Crystal record: Ta6WFe (Pmmm)

Ta6WFe was derived from Ta6CrFe (I4/mmm; itself a constructed crystal) by rearranging the Cr and Fe atoms into a pattern of space group Pmmm, then replacing Cr by W.

Method
PBEsol: plane-wave DFT (VASP), gave the structure
PET-OMat-S: machine-learned potential, relaxed for itself

Computing times, on virtual CPUs of a shared AMD EPYC server
Method | k-points | One run
PBEsol (VASP) | 12×6×6 | not given
r2SCAN (VASP) | 12×6×6 | not given
PET-OMat-S | n/a | under 1 s on 1 CPU
PBEsol+DMFT (w2dynamics) | 12×6×6 | 11 min on 8 CPUs
One run is the wall time to compute the 8-atom cell from scratch, at fixed geometry with those k-points, plus any analysis of its bands, orbitals and charges, which differs between methods. DMFT's k-points and times are for primitive cells, which can have fewer atoms, and one run covers its bands and all the iterations of its loop.

The density of states is a broadened average over interpolated bands, and can be 20% or more from the value at the Fermi level itself. The spins were started parallel, and another order may lie lower.

Structure
The crystal is orthorhombic (Pmmm). Its primitive cell in JSON:
{"lattice_angstrom": [[2.2595, 2.2595, 0.0], [-4.4753, 4.4753, 0.0], [0.0, 0.0, 6.5039]], "species": ["W", "Fe", "Ta", "Ta", "Ta", "Ta", "Ta", "Ta"], "fractional": [[0.0, 0.0, 0.0], [0.0, 0.5, 0.0], [0.0, 0.0, 0.5], [0.0, 0.5, 0.5], [0.5, 0.7452, 0.2374], [0.5, 0.2548, 0.2374], [0.5, 0.7452, 0.7626], [0.5, 0.2548, 0.7626]]}

Properties
Property | Method and value
Formation energy (eV/atom) | PBEsol gives −0.066, PET-OMat-S gives −0.056
Spin moment per atom (μB) | PBEsol gives 0.02
Volume per atom (Å³) | PBEsol gives 16.44, PET-OMat-S gives 17.03
Bulk modulus (GPa) | PET-OMat-S gives 203
Density of states at E_F (states/eV per atom) | PBEsol gives 0.71

It has no band gap in PBEsol. Dynamical mean-field theory (PBEsol+DMFT in w2dynamics; U = 6.6 eV and J = 0.82 eV on Fe d) describes the paramagnet at 600 K. Such results depend on U and J. The paramagnet is a Fermi liquid. It has a mass enhancement of 1.1 and no large unscreened d moment.

Stability
At 0 K, PET-OMat-S finds no imaginary vibration in a supercell of 16 atoms.